Relaxed structures from a DFT study of a Ge vacancy near the interface of pseudomorphic Si0.5Ge0.5 on Si(001)

They can include metastable forms and reference structures, such as a clean host or a free molecule. Learned potentials proposed many of the starting structures, and made any amorphous part.

A periodic cell (Ge119Si360, charge -1, net moment 1 μB), relaxed in HSE06:
479
Lattice="12.174 12.174 0 -12.174 12.174 0 0 0 33.1968" pbc="T T T"
Si -0.584 1.818 0.683
Ge -1.831 5.47 0.672
Ge 1.833 6.667 0.721
Si -6.711 7.969 0.689
Si 5.464 7.968 0.688
Ge -3.059 9.162 0.705
Ge 9.116 9.164 0.706
Ge 0.629 10.309 0.704
Si -7.908 11.575 0.731
Si 4.27 11.572 0.729
Ge -4.269 12.771 0.693
Ge 7.91 12.771 0.698
Si -0.583 13.992 0.678
Si -9.133 15.196 0.739
Si 3.046 15.196 0.734
Si -5.505 16.442 0.674
Si 6.673 16.441 0.675
Ge -1.832 17.648 0.671
Ge 1.833 18.845 0.718
Ge 0.628 22.487 0.704
Ge -1.177 3.629 2.109
Si 2.413 4.815 2.122
Ge -6.099 6.114 2.054
Ge 6.069 6.113 2.055
Ge -2.389 7.316 2.134
Si 1.231 8.494 2.13
Si -7.282 9.764 2.098
Si 4.897 9.764 2.098
Si -3.698 10.962 2.128
Si 8.48 10.962 2.135
Ge -12.15 12.195 2.121
Ge 0.026 12.194 2.114
Si -8.527 13.381 2.118
Si 3.656 13.381 2.112
Ge -4.929 14.629 2.111
Ge 7.253 14.63 2.115
Ge -1.179 15.804 2.101
Si 2.415 16.991 2.112
Ge -2.391 19.494 2.137
Si 1.229 20.673 2.127
Ge -3.046 3.047 3.536
Si 0.626 4.258 3.533
Ge 4.23 5.475 3.511
Ge -4.277 6.734 3.535
Si -0.537 7.876 3.522
Ge 3.064 9.147 3.512
Ge -9.117 9.152 3.514
Si -5.496 10.362 3.512
Si 6.682 10.363 3.518
Ge -1.86 11.557 3.509
Ge 10.316 11.557 3.522
Si -10.312 12.787 3.528
Si 1.868 12.789 3.513
Si -6.736 13.966 3.52
Si 5.446 13.963 3.52
Ge -3.052 15.218 3.523
Si 0.629 16.433 3.519
Ge 4.23 17.654 3.501
Ge -4.284 18.909 3.533
Si -0.535 20.056 3.521
Si 0.025 6.068 4.898
Si 3.652 7.306 4.915
Si -4.889 8.569 4.904
Si 7.278 8.566 4.91
Ge -1.183 9.698 4.904
Si -9.711 11.001 4.918
Si 2.474 11.004 4.9
Si -6.103 12.171 4.894
Si 6.08 12.171 4.904
Ge 1.223 14.601 4.938
Ge 4.868 15.795 4.938
Si 0.028 18.242 4.884
Si 3.647 19.482 4.907
Ge -1.182 21.871 4.918
Ge 1.224 2.428 4.958
Ge -3.675 4.882 4.981
Ge -2.453 13.387 4.991
Ge 9.722 13.388 5.008
Ge -7.308 15.792 4.955
Ge -3.683 17.052 4.965
Ge 1.844 6.667 6.325
Ge -6.701 7.906 6.3
Ge 5.472 7.904 6.319
Ge -3.054 9.106 6.332
Ge 0.646 10.424 6.32
Si -7.909 11.599 6.283
Si 4.266 11.599 6.28
Si -4.34 12.792 6.316
Si 7.842 12.791 6.339
Ge -1.778 17.653 6.335
Ge 1.845 18.826 6.318
Ge -3.055 21.258 6.335
Si -0.598 1.817 6.394
Si 3.04 3.058 6.38
Ge -1.777 5.494 6.369
Si -0.598 13.991 6.37
Si 3.044 15.23 6.353
Si -5.481 16.388 6.369
Si 6.684 16.394 6.362
Ge 0.643 22.583 6.356
Si -1.183 3.634 7.74
Ge 1.196 8.538 7.74
Ge -7.318 9.785 7.711
Ge 4.838 9.788 7.723
Ge -3.618 11.016 7.724
Ge 8.547 10.985 7.733
Ge 3.647 13.394 7.737
Si -4.895 14.58 7.72
Si 7.251 14.588 7.727
Si -1.191 15.805 7.709
Si 2.462 17.006 7.743
Si 0.009 0.036 7.801
Si 2.466 4.856 7.758
Si -2.454 7.303 7.779
Si 0.006 12.206 7.767
Ge -8.507 13.391 7.757
Ge -6.081 18.217 7.777
Ge 6.077 18.224 7.765
Si -2.451 19.44 7.764
Ge 1.199 20.677 7.759
Si -4.257 6.701 9.133
Si -1.809 11.635 9.142
Si 1.792 12.848 9.146
Si 5.468 14.036 9.15
Ge -3.004 15.103 9.085
Ge 9.122 15.185 9.085
Ge 0.638 16.35 9.146
Si -4.224 18.83 9.149
Ge 0.628 4.26 9.173
Si 4.242 5.453 9.168
Ge -0.651 7.956 9.207
Ge -9.135 9.151 9.189
Ge 3.003 9.188 9.207
Ge -5.463 10.391 9.154
Ge 6.702 10.357 9.167
Si 10.383 11.53 9.153
Si -10.349 12.803 9.171
Si -6.673 14.047 9.152
Si 4.234 17.602 9.155
Ge -0.649 20.028 9.21
Ge -3.687 4.863 10.522
Si -1.277 9.844 10.547
Si -9.74 11.013 10.542
Si 2.357 11.069 10.535
Si -7.332 15.823 10.544
Si 4.754 15.782 10.545
Ge -3.616 16.968 10.511
Si 1.268 2.43 10.579
Si 0.022 6.112 10.569
Ge 3.646 7.288 10.587
Ge -4.857 8.514 10.571
Ge 7.33 8.471 10.57
Ge 6.098 12.232 10.584
Ge -5.965 12.281 10.592
Ge 9.736 13.344 10.555
Si 0.988 14.488 10.617
Si 0.044 18.167 10.567
Ge 3.656 19.426 10.588
Si -1.244 21.899 10.56
Ge -2.015 13.488 10.666
Ge -1.821 5.504 11.944
Ge -7.907 11.645 11.94
Si 2.903 15.17 11.909
Ge 6.623 16.362 11.947
Ge 0.607 22.534 11.935
Ge -0.57 1.807 11.972
Si 3.044 3.098 11.963
Si 1.778 6.757 11.977
Si -6.683 7.885 11.968
Si 5.492 7.883 11.972
Si -3.046 9.224 11.96
Ge 0.464 10.708 11.955
Ge 4.188 11.621 11.953
Si 7.944 12.746 12.013
Si -4.053 12.861 11.953
Ge -5.483 16.379 11.958
Ge -1.697 17.329 11.97
Si 1.816 18.777 11.97
Si -3.004 21.242 11.969
Ge 1.146 8.69 13.309
Ge -7.281 9.745 13.332
Ge 4.877 9.737 13.328
Si 8.583 10.907 13.348
Si -3.596 11.035 13.349
Si -8.522 13.465 13.348
Si 3.606 13.455 13.347
Ge -2.416 19.316 13.339
Ge 1.222 20.639 13.331
Ge -1.221 3.663 13.404
Si 2.411 4.925 13.355
Ge 6.064 6.067 13.404
Ge -2.491 7.367 13.355
Si -0.202 12.679 13.386
Si -4.796 14.576 13.371
Si 7.329 14.568 13.371
Ge -1.048 15.297 13.428
Si 2.416 16.977 13.358
Ge 6.051 18.237 13.407
Si -0.011 24.321 13.382
Si 10.36 11.539 14.749
Ge -10.34 12.796 14.735
Ge 1.772 12.847 14.74
Si 0.633 4.296 14.752
Si 4.208 5.467 14.786
Si -4.27 6.668 14.781
Ge -0.641 7.994 14.791
Ge 3.037 9.109 14.775
Ge -5.426 10.402 14.754
Ge 6.735 10.368 14.759
Si -1.818 11.637 14.762
Ge -6.672 14.013 14.762
Ge 5.462 14.004 14.763
Si -3.037 15.193 14.794
Si 9.092 15.235 14.769
Si 0.635 16.377 14.768
Si 4.199 17.607 14.781
Si -4.248 18.803 14.781
Ge -0.63 20.083 14.79
Ge 3.067 21.248 14.781
Ge 9.721 13.384 16.145
Ge 1.221 2.478 16.179
Si -3.658 4.868 16.157
Ge 0.01 6.1 16.175
Si 3.641 7.269 16.178
Ge -4.859 8.507 16.178
Ge 7.326 8.477 16.172
Si -1.23 9.834 16.173
Ge -9.735 10.948 16.192
Ge 2.411 10.98 16.181
Si -6.098 12.183 16.196
Si 6.078 12.176 16.18
Ge -2.498 13.382 16.233
Si 4.87 15.844 16.177
Si -7.307 15.852 16.162
Si -3.637 17.015 16.159
Ge 0.004 18.204 16.178
Si 3.654 19.413 16.183
Si -1.234 21.936 16.173
Ge 1.263 14.655 16.264
Si -1.851 5.471 17.545
Si 5.453 7.894 17.546
Si -5.477 16.437 17.524
Si 6.696 16.448 17.532
Si -0.621 1.834 17.562
Si 1.846 6.706 17.577
Si -6.72 7.892 17.554
Si -3.02 9.164 17.556
Si 0.574 10.366 17.574
Si -7.892 11.568 17.573
Si 4.275 11.581 17.558
Si -4.324 12.767 17.613
Si 7.883 12.775 17.555
Si -0.621 14.009 17.594
Si -9.092 15.233 17.562
Si 3.114 15.239 17.617
Si -1.853 17.624 17.565
Si 1.846 18.851 17.569
Si -3.021 21.309 17.564
Si 0.575 22.517 17.558
Si -1.23 3.657 18.916
Si 2.446 4.872 18.926
Si -6.083 6.085 18.918
Si -2.426 7.316 18.9
Si 1.21 8.533 18.918
Si -7.31 9.726 18.917
Si 4.863 9.735 18.902
Si -3.671 10.948 18.945
Si 8.512 10.956 18.915
Si -0.009 12.186 18.943
Si 12.163 12.178 18.914
Si -8.516 13.397 18.921
Si 3.679 13.39 18.944
Si -4.897 14.624 18.927
Si 7.299 14.617 18.903
Si -1.233 15.824 18.946
Si -6.087 18.254 18.906
Si -2.428 19.472 18.913
Si 1.209 20.687 18.908
Si 2.455 17.052 18.954
Si 0.606 4.262 20.27
Si 4.269 5.478 20.284
Si -4.255 6.706 20.268
Si -0.608 7.908 20.278
Si 3.04 9.14 20.274
Si -5.491 10.329 20.294
Si 6.689 10.341 20.272
Si -1.838 11.569 20.293
Si 10.338 11.57 20.276
Si -10.352 12.785 20.27
Si 1.832 12.787 20.286
Si -6.707 14.01 20.296
Si 5.496 14.005 20.295
Si -3.063 15.218 20.291
Si 9.121 15.22 20.275
Si 0.609 16.436 20.288
Si 4.277 17.661 20.302
Si -4.263 18.873 20.269
Si -0.607 20.076 20.279
Si 3.033 21.306 20.274
Si 1.212 2.436 21.632
Si -3.653 4.876 21.632
Si 0.002 6.085 21.637
Si 3.653 7.311 21.633
Si 7.301 8.52 21.635
Si -1.222 9.736 21.639
Si -9.745 10.959 21.633
Si 2.436 10.96 21.643
Si -6.093 12.171 21.64
Si 6.094 12.169 21.64
Si 9.732 13.394 21.638
Si 1.217 14.61 21.645
Si -3.66 17.05 21.642
Si 0.002 18.26 21.648
Si 3.654 19.489 21.646
Si -1.221 21.912 21.63
Si -4.871 8.513 21.65
Si -2.447 13.393 21.651
Si -7.311 15.832 21.655
Si 4.876 15.829 21.653
Si -0.613 1.828 22.995
Si 3.033 3.047 23.001
Si -1.826 5.478 22.996
Si 1.827 6.698 22.995
Si -6.697 7.914 23.009
Si 5.477 7.915 22.997
Si -3.044 9.127 23.004
Si 9.129 9.129 22.995
Si 0.606 10.348 22.998
Si -7.92 11.567 22.997
Si 4.264 11.568 22.999
Si -4.27 12.778 23.006
Si 7.915 12.778 23.003
Si -0.613 14.002 23.001
Si 3.044 15.22 23.003
Si -5.481 16.439 23.007
Si 6.702 16.44 23.005
Si -1.83 17.653 23.001
Si 1.828 18.872 23.004
Si 0.603 22.524 22.993
Si -1.219 3.653 24.358
Si 2.43 4.873 24.36
Si -6.088 6.087 24.367
Si 6.084 6.091 24.363
Si -2.434 7.301 24.361
Si 1.215 8.523 24.357
Si -7.306 9.743 24.36
Si 4.87 9.741 24.357
Si -3.655 10.954 24.363
Si 8.524 10.953 24.36
Si -0.004 12.175 24.359
Si 12.169 12.176 24.356
Si -8.527 13.394 24.356
Si 3.652 13.393 24.359
Si -4.872 14.609 24.362
Si 7.307 14.608 24.359
Si -1.22 15.828 24.361
Si 2.435 17.045 24.363
Si -2.436 19.479 24.359
Si 1.214 20.7 24.358
Si -3.042 3.041 25.721
Si 0.604 4.267 25.719
Si 4.257 5.478 25.719
Si -4.259 6.694 25.723
Si -0.61 7.914 25.721
Si -9.133 9.133 25.716
Si 3.042 9.132 25.714
Si -5.481 10.347 25.722
Si 6.695 10.345 25.718
Si -1.829 11.566 25.722
Si 10.347 11.565 25.721
Si -10.352 12.787 25.715
Si 1.824 12.786 25.716
Si -6.7 14.001 25.717
Si 5.479 14.001 25.717
Si -3.044 15.215 25.721
Si 0.607 16.44 25.72
Si 4.26 17.649 25.723
Si -4.261 18.869 25.721
Si -0.611 20.09 25.72
Si 1.216 2.441 27.076
Si -3.652 4.865 27.082
Si -0.003 6.09 27.083
Si 3.647 7.305 27.074
Si -4.871 8.52 27.08
Si 7.303 8.52 27.079
Si -1.22 9.74 27.082
Si -9.741 10.961 27.072
Si 2.434 10.959 27.072
Si -6.09 12.175 27.076
Si 6.086 12.173 27.074
Si -2.435 13.391 27.084
Si 9.74 13.39 27.083
Si 1.218 14.613 27.077
Si -7.305 15.825 27.078
Si 4.871 15.823 27.081
Si -3.653 17.041 27.081
Si -0.002 18.265 27.082
Si 3.648 19.479 27.074
Si -1.219 21.915 27.083
Si -0.605 1.828 28.439
Si 3.043 3.047 28.437
Si -1.828 5.477 28.442
Si 1.825 6.701 28.441
Si -6.7 7.906 28.432
Si 5.474 7.906 28.432
Si -3.049 9.133 28.442
Si 9.126 9.133 28.442
Si 0.611 10.353 28.433
Si -7.916 11.567 28.434
Si 4.259 11.566 28.433
Si -4.267 12.783 28.439
Si 7.909 12.781 28.437
Si -0.605 14.002 28.44
Si 3.045 15.219 28.439
Si -5.479 16.43 28.441
Si 6.696 16.428 28.443
Si -1.827 17.651 28.441
Si 1.826 18.875 28.441
Si 0.612 22.528 28.435
Si -1.214 3.65 29.802
Si 2.439 4.875 29.798
Si 6.078 6.081 29.796
Si -2.445 7.302 29.799
Si 1.218 8.532 29.796
Si -7.307 9.735 29.784
Si 4.868 9.734 29.784
Si -3.656 10.962 29.801
Si 8.519 10.961 29.801
Si -12.161 12.179 29.799
Si 0.013 12.178 29.799
Si -8.525 13.393 29.795
Si 3.651 13.391 29.796
Si -4.876 14.603 29.806
Si 7.3 14.6 29.805
Si -1.214 15.825 29.801
Si 2.44 17.048 29.798
Si 6.079 18.255 29.796
Si -2.444 19.477 29.798
Si 1.219 20.707 29.796
Si -0.613 7.918 31.145
Si -5.492 10.349 31.15
Si -1.818 11.573 31.148
Si 10.357 11.574 31.148
Si -0.613 20.094 31.144
Si 0.62 4.254 31.157
Si 4.259 5.479 31.17
Si -4.276 6.694 31.157
Si -9.124 9.135 31.156
Si 3.049 9.133 31.155
Si 6.684 10.348 31.15
Si -10.336 12.781 31.171
Si 1.838 12.779 31.171
Si -6.711 14.003 31.166
Si 5.466 14 31.166
Si -3.043 15.211 31.157
Si 9.132 15.209 31.157
Si 0.62 16.429 31.156
Si 4.26 17.653 31.17
Si -4.276 18.869 31.156
Si 1.236 2.435 32.534
Si -3.689 4.852 32.502
Si 0.006 6.09 32.485
Si 3.668 7.319 32.52
Si -4.897 8.524 32.509
Si 7.278 8.523 32.51
Si -1.218 9.745 32.496
Si -9.699 10.959 32.528
Si 2.476 10.956 32.528
Si -6.121 12.164 32.512
Si 6.058 12.163 32.514
Si -2.406 13.395 32.517
Si 9.769 13.394 32.52
Si 1.238 14.609 32.532
Si -7.332 15.821 32.539
Si 4.847 15.821 32.537
Si -3.691 17.029 32.502
Si 0.005 18.266 32.484
Si 3.669 19.493 32.519
Si -1.218 21.921 32.496

A periodic cell (Ge119Si360, charge -2), relaxed in HSE06:
479
Lattice="12.174 12.174 0 -12.174 12.174 0 0 0 33.1968" pbc="T T T"
Si -0.582 1.808 0.683
Ge -1.828 5.464 0.676
Ge 1.841 6.658 0.731
Si -6.711 7.961 0.696
Si 5.47 7.957 0.701
Ge 9.121 9.149 0.716
Ge -3.057 9.157 0.711
Ge 0.631 10.302 0.712
Si -7.908 11.56 0.742
Si 4.271 11.564 0.736
Ge -4.265 12.764 0.701
Ge 7.909 12.761 0.701
Si -0.581 13.983 0.685
Si -9.129 15.185 0.743
Si 3.045 15.186 0.741
Si -5.499 16.431 0.681
Si 6.671 16.433 0.679
Ge -1.827 17.634 0.678
Ge 1.834 18.832 0.727
Ge 0.629 22.471 0.714
Ge -1.175 3.619 2.108
Si 2.425 4.802 2.131
Ge -6.103 6.103 2.061
Ge 6.083 6.099 2.069
Ge -2.385 7.31 2.141
Si 1.234 8.486 2.138
Si -7.286 9.749 2.115
Si 4.898 9.754 2.107
Si -3.695 10.955 2.138
Si 8.482 10.951 2.138
Ge -12.148 12.184 2.123
Ge 0.026 12.185 2.126
Si -8.522 13.371 2.125
Si 3.653 13.371 2.122
Ge -4.922 14.62 2.123
Ge 7.248 14.619 2.119
Ge -1.175 15.791 2.114
Si 2.412 16.976 2.125
Ge -2.382 19.476 2.149
Si 1.227 20.653 2.143
Si 0.63 4.246 3.531
Ge 4.246 5.454 3.525
Ge -4.277 6.721 3.536
Si -0.534 7.871 3.531
Ge -9.121 9.123 3.537
Ge 3.065 9.138 3.525
Si 6.687 10.349 3.523
Si -5.494 10.354 3.522
Ge -1.857 11.546 3.525
Ge 10.32 11.54 3.525
Si -10.309 12.773 3.53
Si 1.868 12.777 3.529
Si -6.73 13.953 3.53
Si 5.443 13.953 3.531
Ge -3.043 15.201 3.542
Ge 9.128 15.205 3.533
Si 0.63 16.413 3.539
Ge 4.229 17.637 3.512
Si -0.531 20.027 3.546
Ge -4.265 18.881 3.553
Si 0.029 6.053 4.897
Si 3.659 7.29 4.916
Si 7.292 8.547 4.91
Si -4.891 8.555 4.905
Ge -1.176 9.691 4.923
Si -9.71 10.987 4.922
Si 2.47 10.993 4.92
Si -6.096 12.163 4.91
Si 6.083 12.158 4.909
Si 0.027 18.208 4.922
Si 3.632 19.445 4.939
Ge -1.177 21.855 4.925
Ge 1.227 2.416 4.956
Ge -3.677 4.863 4.975
Ge -2.446 13.373 5.017
Ge 9.726 13.374 5.006
Ge 1.223 14.584 4.966
Ge -7.285 15.772 4.981
Ge 4.86 15.782 4.957
Ge -3.663 17.025 5.002
Ge 1.848 6.652 6.322
Ge -6.702 7.893 6.301
Ge 5.489 7.881 6.311
Ge -3.057 9.085 6.334
Si -7.909 11.586 6.288
Si 4.273 11.585 6.29
Si -4.334 12.781 6.342
Si 7.849 12.776 6.34
Ge -3.046 21.238 6.344
Si -0.594 1.801 6.393
Si 3.041 3.046 6.379
Ge -1.778 5.469 6.358
Ge 0.646 10.422 6.355
Si -0.593 13.967 6.408
Si 3.041 15.214 6.385
Si -5.452 16.351 6.412
Si 6.686 16.381 6.365
Ge -1.762 17.602 6.401
Ge 1.838 18.77 6.374
Ge 0.648 22.565 6.361
Si -1.176 3.618 7.737
Ge 1.205 8.515 7.744
Ge -7.324 9.768 7.713
Ge 4.861 9.762 7.71
Ge -3.624 10.989 7.731
Ge 8.554 10.97 7.735
Si 7.263 14.576 7.726
Si 0.012 0.022 7.802
Si 2.47 4.843 7.758
Si -2.456 7.272 7.765
Si 0.01 12.201 7.826
Ge -8.512 13.382 7.755
Ge 3.658 13.376 7.756
Si -4.852 14.549 7.792
Si -1.167 15.746 7.801
Si 2.429 16.94 7.834
Ge -6.074 18.2 7.781
Ge 6.077 18.214 7.763
Si -2.446 19.421 7.782
Ge 1.198 20.659 7.768
Si -4.256 6.689 9.131
Ge 9.132 15.177 9.086
Ge 0.634 4.241 9.171
Si 4.248 5.434 9.168
Ge -0.651 7.906 9.187
Ge -9.139 9.138 9.196
Ge 3.039 9.144 9.185
Ge 6.709 10.348 9.168
Ge -5.476 10.37 9.159
Si 10.388 11.518 9.156
Si -1.82 11.565 9.166
Si -10.35 12.79 9.173
Si 1.832 12.807 9.19
Si -6.687 14.033 9.157
Si 5.488 14.028 9.154
Ge -2.957 15.05 9.218
Si 4.243 17.597 9.163
Si -4.225 18.815 9.159
Ge -0.641 20.009 9.223
Ge 0.629 16.228 9.315
Ge -3.658 4.864 10.523
Si -1.247 9.772 10.536
Si -9.771 10.994 10.546
Si 2.388 10.992 10.518
Si -7.334 15.811 10.549
Si 4.825 15.801 10.544
Ge -3.615 16.975 10.546
Si 1.271 2.418 10.581
Si 0.038 6.09 10.564
Ge 3.66 7.264 10.586
Ge -4.853 8.5 10.574
Ge 7.328 8.464 10.575
Ge -6.058 12.244 10.585
Ge 6.104 12.221 10.588
Ge 9.743 13.337 10.557
Si 0.041 18.157 10.6
Ge 3.657 19.419 10.596
Si -1.253 21.886 10.566
Ge -2.18 13.272 10.816
Si 1.143 14.344 10.844
Ge -1.804 5.51 11.947
Ge 0.474 10.711 11.912
Ge 0.586 22.527 11.943
Ge -0.569 1.807 11.975
Si 3.041 3.094 11.967
Si 1.785 6.756 11.972
Si -6.682 7.885 11.971
Si 5.491 7.884 11.976
Si -3.042 9.222 11.952
Ge -7.961 11.624 11.954
Ge 4.189 11.624 11.95
Si -4.217 12.79 11.994
Si 7.945 12.76 12.014
Si 3.044 15.193 11.951
Ge -5.495 16.379 11.969
Ge 6.665 16.38 11.956
Ge -1.73 17.428 12.011
Si 1.822 18.777 11.985
Si -3.023 21.274 11.977
Si -0.28 13.075 12.691
Ge 1.149 8.702 13.275
Ge -7.286 9.74 13.34
Ge 4.874 9.743 13.326
Ge 1.218 20.641 13.341
Ge -1.213 3.668 13.405
Si 2.412 4.928 13.351
Ge 6.06 6.074 13.41
Ge -2.484 7.374 13.354
Si 8.574 10.932 13.354
Si -3.606 11.013 13.37
Si -8.532 13.466 13.354
Si 3.642 13.451 13.378
Si -4.817 14.582 13.387
Si 7.344 14.581 13.377
Ge -1.096 15.451 13.427
Si 2.429 16.986 13.375
Ge 6.058 18.247 13.414
Ge -2.44 19.383 13.36
Si -0.017 24.324 13.388
Si -1.704 11.792 14.514
Ge 1.607 12.9 14.501
Ge -10.35 12.808 14.742
Si -3.072 3.073 14.773
Si 0.634 4.317 14.752
Si 4.199 5.485 14.788
Si -4.264 6.681 14.781
Ge -0.637 8.039 14.774
Ge 3.018 9.14 14.763
Ge -5.432 10.392 14.764
Ge 6.727 10.383 14.76
Si 10.353 11.556 14.755
Ge -6.689 14.025 14.773
Ge 5.489 14.008 14.776
Si -3.054 15.242 14.793
Si 0.62 16.429 14.774
Si 4.206 17.622 14.791
Si -4.263 18.831 14.792
Ge -0.636 20.111 14.805
Ge 3.063 21.253 14.789
Si -1.231 9.965 16.042
Ge 2.35 11.083 16.061
Ge -2.469 13.378 16.147
Ge 1.214 2.497 16.181
Si -3.658 4.881 16.156
Ge 0.003 6.135 16.16
Si 3.628 7.299 16.166
Ge -4.857 8.512 16.187
Ge 7.313 8.501 16.179
Ge -9.735 10.959 16.195
Si -6.096 12.19 16.193
Si 6.082 12.186 16.19
Ge 9.719 13.398 16.151
Ge 1.251 14.635 16.185
Si -7.32 15.869 16.167
Si 4.871 15.85 16.177
Si -3.66 17.04 16.166
Ge 0.011 18.239 16.19
Si 3.657 19.425 16.194
Si -1.236 21.96 16.182
Si -1.85 5.495 17.536
Si 5.436 7.916 17.543
Si -2.984 9.223 17.489
Si 0.561 10.409 17.501
Si 4.225 11.609 17.501
Si -0.624 14.023 17.546
Si -5.491 16.46 17.529
Si 6.695 16.459 17.53
Si -0.625 1.851 17.565
Si 3.073 3.076 17.566
Si 1.839 6.728 17.566
Si -6.717 7.902 17.562
Si 9.148 9.15 17.566
Si -7.89 11.581 17.572
Si -4.294 12.788 17.567
Si 7.884 12.783 17.562
Si 3.084 15.239 17.576
Si -1.857 17.641 17.558
Si 1.847 18.875 17.58
Si 0.575 22.535 17.565
Si -0.012 0.022 18.918
Si -1.234 3.679 18.912
Si 2.437 4.894 18.921
Si -6.083 6.094 18.919
Si 6.073 6.102 18.906
Si -2.42 7.364 18.861
Si 1.196 8.577 18.873
Si -7.309 9.74 18.918
Si 4.832 9.77 18.869
Si -3.663 10.971 18.914
Si 8.511 10.967 18.92
Si -0.014 12.206 18.906
Si -8.517 13.41 18.919
Si 3.665 13.406 18.918
Si -4.888 14.631 18.902
Si 7.296 14.63 18.902
Si -1.232 15.828 18.92
Si 2.45 17.051 18.935
Si -2.432 19.484 18.911
Si 1.211 20.708 18.917
Si -4.244 6.734 20.244
Si -3.055 3.062 20.271
Si 0.602 4.279 20.267
Si 4.259 5.495 20.283
Si -0.607 7.935 20.252
Si -9.139 9.147 20.278
Si 3.022 9.162 20.25
Si -5.48 10.348 20.276
Si 6.667 10.358 20.252
Si -1.835 11.587 20.27
Si 10.337 11.582 20.279
Si -10.351 12.799 20.271
Si 1.822 12.8 20.263
Si -6.697 14.021 20.282
Si 5.483 14.014 20.279
Si -3.061 15.23 20.274
Si 0.603 16.443 20.272
Si 4.27 17.664 20.291
Si -4.27 18.887 20.264
Si -0.61 20.088 20.278
Si 1.21 2.451 21.63
Si -3.651 4.901 21.617
Si -0.002 6.11 21.622
Si 3.64 7.333 21.619
Si -4.869 8.529 21.637
Si 7.288 8.537 21.622
Si -1.224 9.755 21.623
Si -9.745 10.973 21.636
Si 2.427 10.977 21.628
Si -6.089 12.183 21.63
Si 6.085 12.183 21.63
Si -2.447 13.405 21.636
Si 9.73 13.409 21.636
Si 1.213 14.619 21.632
Si -7.31 15.842 21.643
Si 4.872 15.836 21.645
Si -3.663 17.059 21.63
Si 0 18.265 21.639
Si 3.652 19.494 21.639
Si -1.224 21.922 21.63
Si -0.614 1.839 22.993
Si 3.035 3.056 22.995
Si -1.825 5.494 22.987
Si 1.822 6.712 22.987
Si -6.695 7.922 22.998
Si 5.467 7.927 22.987
Si -3.042 9.14 22.994
Si 9.119 9.14 22.986
Si 0.602 10.36 22.988
Si -7.915 11.577 22.993
Si 4.256 11.577 22.989
Si -4.267 12.789 22.997
Si 7.909 12.788 22.995
Si -0.615 14.011 22.992
Si 3.039 15.226 22.995
Si -5.481 16.448 22.999
Si 6.703 16.453 22.991
Si -1.833 17.66 22.992
Si 1.825 18.878 22.997
Si 0.602 22.532 22.993
Si -0.006 0.01 24.354
Si -1.22 3.666 24.352
Si 2.429 4.884 24.352
Si -6.088 6.095 24.359
Si 6.079 6.1 24.353
Si -2.435 7.313 24.355
Si 1.211 8.534 24.351
Si -7.305 9.749 24.354
Si 4.865 9.751 24.35
Si -3.655 10.962 24.357
Si 8.519 10.963 24.355
Si -0.007 12.183 24.353
Si -8.526 13.402 24.353
Si 3.649 13.4 24.353
Si -4.873 14.617 24.356
Si 7.306 14.62 24.35
Si -1.222 15.835 24.355
Si 2.433 17.051 24.357
Si -2.442 19.487 24.35
Si 1.212 20.705 24.354
Si -3.042 3.048 25.715
Si 0.606 4.273 25.715
Si 4.256 5.484 25.715
Si -4.259 6.699 25.718
Si -0.61 7.921 25.718
Si -9.133 9.137 25.712
Si 3.04 9.138 25.71
Si -5.48 10.351 25.717
Si 6.692 10.351 25.713
Si -1.829 11.57 25.719
Si 10.344 11.57 25.718
Si -10.351 12.792 25.713
Si 1.822 12.791 25.712
Si -6.699 14.006 25.714
Si 5.479 14.007 25.71
Si -3.045 15.22 25.718
Si 0.605 16.444 25.716
Si 4.26 17.654 25.717
Si -4.265 18.874 25.715
Si -0.615 20.095 25.715
Si 1.217 2.445 27.074
Si -3.653 4.87 27.079
Si -0.003 6.095 27.081
Si 3.646 7.309 27.072
Si -4.871 8.524 27.078
Si 7.301 8.524 27.076
Si -1.221 9.745 27.082
Si -9.741 10.964 27.07
Si 2.433 10.963 27.07
Si -6.09 12.178 27.074
Si 6.085 12.179 27.071
Si -2.436 13.395 27.082
Si 9.739 13.396 27.08
Si 1.216 14.617 27.075
Si -7.306 15.829 27.076
Si 4.871 15.827 27.077
Si -3.656 17.044 27.077
Si -0.005 18.269 27.078
Si 3.647 19.482 27.072
Si -1.221 21.918 27.08
Si -0.604 1.828 28.439
Si 3.044 3.047 28.438
Si -1.827 5.478 28.442
Si 1.826 6.701 28.441
Si -6.7 7.907 28.432
Si 5.474 7.907 28.431
Si -3.048 9.133 28.443
Si 9.124 9.133 28.44
Si 0.612 10.353 28.435
Si -7.916 11.566 28.434
Si 4.26 11.567 28.432
Si -4.266 12.782 28.439
Si 7.908 12.782 28.437
Si -0.605 14.002 28.439
Si 3.045 15.22 28.436
Si -5.479 16.429 28.441
Si 6.696 16.429 28.441
Si -1.829 17.651 28.439
Si 1.825 18.875 28.438
Si 0.611 22.528 28.433
Si -1.214 3.65 29.803
Si 2.44 4.874 29.8
Si 6.079 6.08 29.797
Si -2.443 7.301 29.802
Si 1.22 8.531 29.799
Si -7.307 9.733 29.786
Si 4.869 9.733 29.786
Si -3.656 10.961 29.804
Si 8.518 10.96 29.802
Si -12.161 12.177 29.8
Si 0.013 12.177 29.8
Si -8.524 13.391 29.797
Si 3.65 13.39 29.796
Si -4.876 14.6 29.808
Si 7.299 14.6 29.806
Si -1.214 15.824 29.801
Si 2.439 17.047 29.797
Si 6.079 18.254 29.797
Si -2.445 19.475 29.799
Si 1.218 20.705 29.797
Si -0.61 7.914 31.15
Si -0.612 20.087 31.146
Si 0.622 4.25 31.159
Si 4.262 5.474 31.174
Si -4.276 6.691 31.16
Si -9.124 9.129 31.159
Si 3.053 9.129 31.16
Si -5.491 10.345 31.154
Si 6.685 10.343 31.154
Si -1.816 11.569 31.151
Si 10.357 11.568 31.151
Si -10.335 12.774 31.174
Si 1.84 12.775 31.173
Si -6.709 13.995 31.171
Si 5.466 13.997 31.168
Si -3.042 15.206 31.159
Si 9.132 15.206 31.159
Si 0.622 16.423 31.157
Si 4.26 17.649 31.172
Si -4.275 18.864 31.16
Si 1.239 2.429 32.536
Si -3.689 4.849 32.507
Si 0.011 6.085 32.492
Si 3.674 7.313 32.528
Si -4.897 8.519 32.515
Si 7.281 8.516 32.517
Si -1.216 9.741 32.501
Si -9.7 10.95 32.535
Si 2.477 10.952 32.533
Si -6.12 12.156 32.522
Si 6.056 12.157 32.517
Si -2.405 13.389 32.522
Si 9.769 13.389 32.521
Si 1.238 14.603 32.536
Si -7.327 15.814 32.544
Si 4.845 15.815 32.541
Si -3.687 17.022 32.507
Si 0.007 18.259 32.488
Si 3.668 19.487 32.525
Si -1.217 21.913 32.501
